Relaxed structures: Fm-3m PbF2(110) on P2/c ScTaO4(110)

3 cells of PbF2(110) on 2 of ScTaO4(110), with [1-1-2] along [1-10]; the film is strained by +3.2% and −0.1% in the plane and −1.6% along its normal. The learned potential PET-MAD placed the film on the substrate, for up to three pairs of terminations. DFT then relaxed up to 6 Å on each side of the interface, with the rest of the substrate held and the rest of the film rigid, and the same atoms of each slab alone.

The interface (54 F, 80 O, 27 Pb, 20 Sc and 20 Ta atoms), relaxed in r2SCAN+rVV10:
201
Lattice="-0.1221 7.4342 0 -10.2169 0 0 0 0 50.4" pbc="T T F"
O -8.853 0.898 7.178
O -3.745 0.898 7.178
O -8.394 4.347 7.241
O -3.286 4.347 7.241
Sc -8.621 6.354 7.811
Sc -3.513 6.354 7.811
Ta -8.872 2.64 7.921
Ta -3.764 2.64 7.921
O -5.492 3.022 8.334
O -0.383 3.022 8.334
O -6.865 6.916 8.432
O -1.757 6.916 8.432
O -7.984 2.359 9.556
O -2.876 2.359 9.556
O -9.606 6.033 9.569
O -4.498 6.033 9.569
Sc -6.192 3.192 10.205
Sc -1.083 3.192 10.205
Ta -6.19 6.923 10.157
Ta -1.082 6.923 10.157
O -5.337 1.213 10.405
O -0.229 1.213 10.405
O -7.102 5.03 10.44
O -1.994 5.03 10.44
O -7.835 7.325 11.21
O -2.727 7.325 11.21
O -9.549 3.717 11.256
O -4.441 3.717 11.256
Sc -8.721 1.682 11.47
Sc -3.613 1.682 11.47
Ta -8.745 5.409 11.472
Ta -3.637 5.409 11.472
O -5.266 6.382 12.001
O -0.158 6.382 12.001
O -6.998 2.675 12.125
O -1.889 2.675 12.125
O -7.994 5.328 13.199
O -2.885 5.328 13.199
O -9.679 1.627 13.299
O -4.571 1.627 13.299
Ta -6.202 2.616 13.835
Ta -1.094 2.616 13.835
Sc -6.263 6.332 13.836
Sc -1.155 6.332 13.836
O -5.439 4.335 14.04
O -0.331 4.335 14.04
O -7.125 0.713 14.072
O -2.017 0.713 14.072
O -7.834 2.98 14.898
O -2.725 2.98 14.898
O -9.642 6.793 14.931
O -4.533 6.793 14.931
Ta -8.757 1.078 15.136
Ta -3.648 1.078 15.136
Sc -8.818 4.796 15.135
Sc -3.709 4.796 15.135
O -5.28 2.066 15.671
O -0.171 2.066 15.671
O -7.087 5.8 15.771
O -1.979 5.8 15.771
O -7.994 0.995 16.865
O -2.885 0.995 16.865
O -9.802 4.729 16.965
O -4.693 4.729 16.965
Sc -6.263 1.999 17.501
Sc -1.155 1.999 17.501
Ta -6.324 5.717 17.501
Ta -1.216 5.717 17.501
O -5.439 0.002 17.705
O -0.331 0.002 17.705
O -7.247 3.815 17.738
O -2.139 3.815 17.738
O -9.642 2.46 18.597
O -4.533 2.46 18.597
O -7.956 6.082 18.564
O -2.848 6.082 18.564
Sc -8.818 0.463 18.801
Sc -3.709 0.463 18.801
Ta -8.879 4.179 18.802
Ta -3.77 4.179 18.802
O -5.402 5.168 19.337
O -0.293 5.168 19.337
O -7.087 1.467 19.437
O -1.979 1.467 19.437
O -8.093 4.11 20.518
O -2.99 4.121 20.525
O -9.817 0.402 20.615
O -4.703 0.405 20.623
Ta -6.338 1.405 21.166
Ta -1.216 1.395 21.168
Sc -6.374 5.116 21.16
Sc -1.258 5.109 21.174
O -5.547 3.103 21.375
O -0.447 3.105 21.364
O -7.372 6.907 21.412
O -2.258 6.903 21.441
O -7.978 1.763 22.188
O -2.86 1.768 22.206
O -9.758 5.559 22.245
O -4.653 5.564 22.263
Sc -8.925 3.578 22.437
Ta -3.914 7.295 22.448
Sc -3.792 3.6 22.451
Ta -9.011 7.287 22.473
O -5.453 0.807 22.998
O -0.316 0.824 23.001
O -7.172 4.528 23.107
O -2.034 4.504 23.17
O -8.314 7.275 24.193
O -3.312 7.338 24.218
O -4.697 3.488 24.276
O -9.679 3.588 24.309
Sc -6.439 0.488 24.746
Sc -1.374 0.45 24.75
Ta -6.379 4.206 24.763
Ta -1.101 4.385 24.815
O -7.046 2.415 25.084
O -0.62 6.149 25.082
O -1.614 2.442 25.226
O -5.844 6.027 25.2
F -2.788 4.642 25.989
Pb -3.599 2.415 26.203
F -7.875 4.542 26.159
Pb -8.997 2.406 26.326
F -2.067 0.268 26.72
F -5.986 0.671 26.762
F -5.443 3.986 26.755
F -0.289 4.145 26.856
Pb -4.68 6.226 27.127
F -8.316 3.126 28.657
F -3.306 3.214 28.663
Pb -9.193 5.476 28.671
F -9.865 0.589 28.818
F -6.339 5.572 28.751
Pb -5.718 2.887 28.988
Pb -2.014 0.519 29.071
F -1.332 5.76 29.105
F -4.623 0.714 29.171
F -9.875 4.282 30.68
Pb -9.052 1.765 30.809
F -4.903 4.17 30.836
Pb -2.297 4.27 30.794
F -8.346 6.704 30.777
F -3.196 6.593 30.933
Pb -5.791 6.707 30.872
F -6.559 1.676 30.952
F -1.309 1.868 30.997
F -9.903 0.495 32.928
F -4.801 0.538 32.927
Pb -2.244 0.514 32.928
F -8.248 3.016 32.927
Pb -5.69 2.992 32.928
F -3.133 2.973 32.928
Pb -9.136 5.47 32.928
F -6.579 5.451 32.928
F -1.477 5.494 32.927
F -6.518 1.734 34.978
Pb -9.075 1.753 34.978
F -1.416 1.777 34.978
F -9.964 4.212 34.978
Pb -2.305 4.231 34.978
F -4.863 4.255 34.978
F -8.309 6.733 34.978
Pb -5.751 6.709 34.978
F -3.194 6.69 34.978
F -9.903 0.495 37.028
F -4.801 0.538 37.028
Pb -2.244 0.514 37.028
F -8.248 3.016 37.028
Pb -5.69 2.992 37.028
F -3.133 2.973 37.028
Pb -9.136 5.47 37.028
F -6.579 5.451 37.028
F -1.477 5.494 37.028
Pb -9.077 1.756 39.045
Pb -2.306 4.234 39.045
Pb -5.753 6.712 39.045
F -6.518 1.715 39.063
F -1.409 1.797 39.06
F -9.964 4.193 39.063
F -4.855 4.275 39.06
F -3.194 6.671 39.063
F -8.302 6.753 39.06
F -4.836 0.475 41.235
F -9.864 0.567 41.239
F -8.283 2.953 41.235
F -3.093 3.045 41.239
F -1.512 5.431 41.235
F -6.54 5.523 41.239
Pb -2.244 0.517 41.268
Pb -5.69 2.995 41.268
Pb -9.137 5.473 41.268
F -6.56 1.654 43.048
F -1.367 1.861 43.045
F -10.006 4.132 43.048
F -4.814 4.339 43.045
F -3.235 6.61 43.048
F -8.26 6.817 43.045
Pb -9.086 1.768 43.1
Pb -2.316 4.246 43.1
Pb -5.762 6.724 43.1

The strained slab of Fm-3m PbF2(110) alone (54 F and 27 Pb atoms), relaxed in r2SCAN+rVV10:
81
Lattice="-0.1221 7.4342 0 -10.2169 0 0 0 0 30.24" pbc="T T F"
Pb -9.155 1.888 7.035
Pb -2.38 4.367 7.032
Pb -5.829 6.842 7.037
F -6.589 1.738 7.075
F -1.4 1.941 7.084
F -10.038 4.216 7.087
F -4.838 4.421 7.088
F -3.267 6.695 7.086
F -8.29 6.899 7.091
F -4.872 0.571 8.879
Pb -2.291 0.616 8.854
F -9.919 0.657 8.866
F -8.317 3.056 8.876
Pb -5.731 3.09 8.852
F -3.145 3.147 8.87
F -1.546 5.531 8.875
Pb -9.181 5.57 8.854
F -6.596 5.615 8.868
F -6.573 1.803 11.042
F -10.023 4.287 11.049
Pb -9.117 1.849 11.067
F -1.448 1.891 11.051
Pb -2.349 4.332 11.07
F -4.887 4.37 11.05
F -8.338 6.843 11.053
Pb -5.793 6.803 11.07
F -3.25 6.767 11.05
F -9.947 0.585 13.069
F -4.845 0.629 13.068
Pb -2.287 0.604 13.069
F -8.291 3.107 13.068
Pb -5.733 3.082 13.069
F -3.176 3.063 13.069
F -6.623 5.541 13.069
Pb -9.18 5.56 13.069
F -1.521 5.585 13.068
Pb -9.119 1.843 15.119
F -6.562 1.824 15.119
F -1.46 1.868 15.119
F -10.008 4.302 15.119
F -4.906 4.346 15.119
Pb -2.348 4.321 15.119
F -8.352 6.824 15.119
Pb -5.794 6.799 15.119
F -3.237 6.78 15.119
F -9.947 0.585 17.169
F -4.845 0.629 17.169
Pb -2.287 0.604 17.17
F -8.291 3.107 17.169
Pb -5.733 3.082 17.17
F -3.176 3.063 17.169
F -6.623 5.541 17.169
Pb -9.18 5.56 17.17
F -1.521 5.585 17.169
Pb -9.12 1.846 19.186
F -6.561 1.806 19.204
F -1.452 1.887 19.201
F -10.008 4.284 19.204
Pb -2.35 4.324 19.186
F -4.899 4.365 19.201
F -8.345 6.843 19.201
Pb -5.796 6.802 19.186
F -3.237 6.762 19.204
F -4.88 0.566 21.376
Pb -2.288 0.608 21.409
F -9.907 0.657 21.38
F -8.326 3.043 21.376
Pb -5.734 3.086 21.409
F -3.137 3.135 21.38
F -1.556 5.522 21.376
Pb -9.18 5.564 21.409
F -6.583 5.614 21.38
F -6.603 1.745 23.189
Pb -9.13 1.858 23.241
F -1.411 1.951 23.186
F -10.049 4.223 23.189
Pb -2.359 4.336 23.241
F -4.857 4.429 23.186
F -3.279 6.701 23.189
Pb -5.806 6.814 23.241
F -8.303 6.908 23.186
